Relaxed point defects in Ca2CuH5 (Ama2)

Each is one defect in a periodic cell, named by the atoms that it adds and removes. Nearby atoms may have rearranged, and its site needn't be the most stable one. Unless it was free, the lattice is the bulk crystal's, which may come from another functional.

One interstitial H atom (Ca52Cu26H131, charge +1), loosely relaxed in r2SCAN+rVV10:
209
Lattice="6.8087 -6.1272 -10.9011 -6.8087 -12.2544 -4.3604 -6.8087 0 -13.0813" pbc="T T T"
Ca -5.102 -15.826 -26.286
H -2.97 -10.202 -24.788
H -6.362 -14.325 -24.712
H -3.85 -14.325 -24.703
H -5.103 -16.864 -24.25
Cu -5.109 -13.529 -24.096
H -7.243 -16.343 -22.645
H -5.112 -13.503 -22.529
H -1.682 -10.845 -22.506
H -1.681 -6.341 -22.276
Ca -5.102 -15.702 -22.228
H -8.506 -13.79 -22.049
H -5.104 -10.69 -22.046
Ca -1.693 -8.682 -21.897
Ca -6.825 -12.212 -21.797
Ca -3.387 -12.22 -21.806
H -6.372 -14.322 -20.545
H -3.832 -14.319 -20.545
H -10.642 -14.282 -20.433
H -7.24 -10.218 -20.427
H -2.973 -10.219 -20.422
H -0.432 -10.216 -20.413
H -5.114 -7.534 -20.315
H -1.703 -4.723 -20.315
H -8.489 -12.464 -20.107
H -1.717 -12.469 -20.122
H -5.104 -12.12 -20.09
H -5.117 -16.65 -19.853
H -1.706 -7.676 -19.857
H -5.153 -15.819 -19.846
Cu -5.103 -13.722 -19.762
Ca -8.519 -14.801 -19.734
Ca -1.689 -14.801 -19.737
Cu -11.907 -13.602 -19.703
Cu -8.51 -10.899 -19.698
Cu -1.702 -10.908 -19.705
Ca -5.111 -9.701 -19.718
Ca -3.412 -6.125 -19.61
Ca -0.012 -6.136 -19.631
H -3.022 -16.376 -18.301
H -6.379 -8.164 -18.251
H -3.848 -8.164 -18.258
H -2.972 -4.082 -18.252
H -5.109 -13.746 -18.191
H 0.425 -8.103 -18.229
H -8.503 -10.856 -18.135
H -1.71 -10.878 -18.142
H -1.686 -6.336 -17.922
H -5.105 -5.914 -17.929
H 1.701 -5.834 -17.782
H -8.499 -13.807 -17.69
H -1.709 -13.81 -17.691
H -5.104 -10.738 -17.71
Ca -1.73 -8.706 -17.566
Cu -1.736 -17.023 -17.541
Ca -8.51 -8.681 -17.537
Cu -5.112 -7.48 -17.526
Cu 1.693 -7.432 -17.503
Cu -1.698 -4.764 -17.539
Ca -5.103 -15.841 -17.365
Ca -6.806 -12.262 -17.442
Ca -3.407 -12.269 -17.445
Ca 0 -12.255 -17.436
Ca -13.613 -12.249 -17.435
Ca -10.21 -12.249 -17.432
H 0.434 -14.283 -16.064
H -9.775 -10.22 -16.062
H -7.235 -10.225 -16.074
H -2.98 -10.234 -16.091
H -0.439 -10.213 -16.084
H -1.745 -16.979 -15.977
H -6.371 -14.292 -16.044
H -3.837 -14.292 -16.045
H -5.112 -7.523 -15.964
H -1.699 -4.721 -15.974
H 1.697 -7.526 -15.943
H -8.503 -12.468 -15.756
H -1.705 -12.467 -15.761
H -5.104 -12.045 -15.774
H 1.698 -12.036 -15.751
H -11.912 -12.04 -15.75
H -8.52 -7.67 -15.498
H -1.749 -7.697 -15.523
H -5.11 -4.568 -15.506
Ca -1.689 -14.805 -15.351
Cu -1.705 -10.901 -15.357
Ca -5.104 -9.696 -15.368
Ca 1.696 -9.705 -15.376
Cu -5.104 -13.59 -15.33
Cu 1.7 -13.596 -15.336
Cu -8.503 -10.905 -15.342
Ca -0.09 -6.214 -15.316
Ca 3.491 -6.216 -15.314
Ca -6.812 -6.119 -15.256
Ca -3.427 -6.115 -15.26
H -2.969 -16.35 -13.877
H -0.432 -16.347 -13.895
H -6.365 -8.152 -13.907
H -3.837 -8.155 -13.9
H 0.418 -8.127 -13.911
H 2.982 -8.128 -13.91
H -7.238 -4.082 -13.896
H -2.945 -4.085 -13.891
H -0.377 -4.116 -13.939
H -5.105 -13.642 -13.772
H 1.7 -13.643 -13.769
H -8.501 -10.856 -13.779
H -1.712 -10.843 -13.794
H 1.701 -5.877 -13.819
H -5.103 -1.391 -13.779
H -8.516 -6.326 -13.581
H -1.707 -6.337 -13.605
H 5.112 -6.335 -13.601
H -5.102 -5.907 -13.574
H -1.694 -13.797 -13.319
H -5.107 -10.702 -13.327
H 1.703 -10.669 -13.336
Ca -8.475 -8.672 -13.195
Ca -1.72 -8.679 -13.175
Cu -5.103 -7.474 -13.17
Cu 1.699 -7.416 -13.212
Cu -8.506 -4.765 -13.169
Cu -1.659 -4.771 -13.187
Ca -5.104 -3.566 -13.185
Ca -10.196 -12.261 -13.081
Ca -6.803 -12.246 -13.062
Ca -3.401 -12.242 -13.067
Ca -0.007 -12.23 -13.098
H -6.368 -14.277 -11.706
H -3.843 -14.277 -11.725
H -9.771 -10.218 -11.736
H -7.239 -10.211 -11.705
H -2.966 -10.215 -11.715
H -0.43 -10.206 -11.715
H -6.37 -2.03 -11.704
H -3.828 -2.033 -11.714
H -5.105 -7.519 -11.607
H 1.701 -7.439 -11.648
H -1.66 -4.72 -11.622
H 1.704 -12 -11.476
H -8.529 -12.463 -11.375
H -1.691 -12.456 -11.399
H -5.105 -12.031 -11.388
H -8.509 -7.666 -11.156
H -1.706 -7.662 -11.143
H 5.111 -7.664 -11.139
H -5.102 -4.568 -11.142
H 1.702 -4.626 -11.08
Ca -1.734 -14.793 -11.011
Cu -5.097 -13.594 -10.98
Cu -8.509 -10.893 -10.984
Cu -1.695 -10.896 -10.986
Ca -5.097 -9.69 -11
Ca 1.701 -9.667 -11.017
Ca -1.709 -2.549 -10.99
Cu -5.093 -1.353 -10.987
Ca -6.798 -6.121 -10.89
Ca -3.405 -6.113 -10.898
Ca -0.018 -6.135 -10.831
Ca 3.419 -6.139 -10.827
H -6.369 -8.151 -9.53
H -3.833 -8.155 -9.539
H 0.43 -8.159 -9.535
H 2.968 -8.157 -9.527
H -2.968 -4.078 -9.532
H -0.436 -4.088 -9.513
H -5.093 -13.647 -9.419
H -8.511 -10.852 -9.422
H -1.716 -10.839 -9.424
H -5.098 -1.39 -9.42
H -1.719 -6.332 -9.206
H -5.096 -5.906 -9.209
H 1.701 -5.913 -9.176
H -5.102 -10.694 -8.957
H -1.697 -1.547 -8.952
Ca -1.71 -8.675 -8.81
Cu -5.094 -7.472 -8.805
Cu 1.695 -7.485 -8.793
Cu -1.712 -4.768 -8.795
Cu 5.117 -4.775 -8.795
Ca -5.104 -3.564 -8.82
Ca 1.702 -3.563 -8.795
Ca -6.784 -12.244 -8.71
Ca -3.402 -12.245 -8.704
H -7.261 -10.21 -7.346
H -2.971 -10.22 -7.339
H -3.836 -1.974 -7.318
H -5.104 -7.521 -7.242
H -1.712 -4.736 -7.235
H -5.107 -12.035 -7.024
H -1.707 -7.669 -6.775
H -5.109 -4.559 -6.777
H 1.699 -4.574 -6.771
Ca -1.68 -2.568 -6.656
Ca -5.105 -9.691 -6.639
Ca -3.409 -6.126 -6.527
Ca -0.005 -6.126 -6.522
H -3.841 -8.157 -5.155
H -2.973 -4.077 -5.178
H -0.435 -4.092 -5.178
H -1.712 -6.33 -4.843
H -5.108 -10.698 -4.598
H -1.655 -1.566 -4.616
Ca 1.696 -3.565 -4.462
Cu -1.71 -4.762 -4.448
H 0.44 -2.025 -2.989
H -1.696 -4.711 -2.886
Ca -1.684 -2.55 -2.274
Ca -3.395 -6.102 -2.196
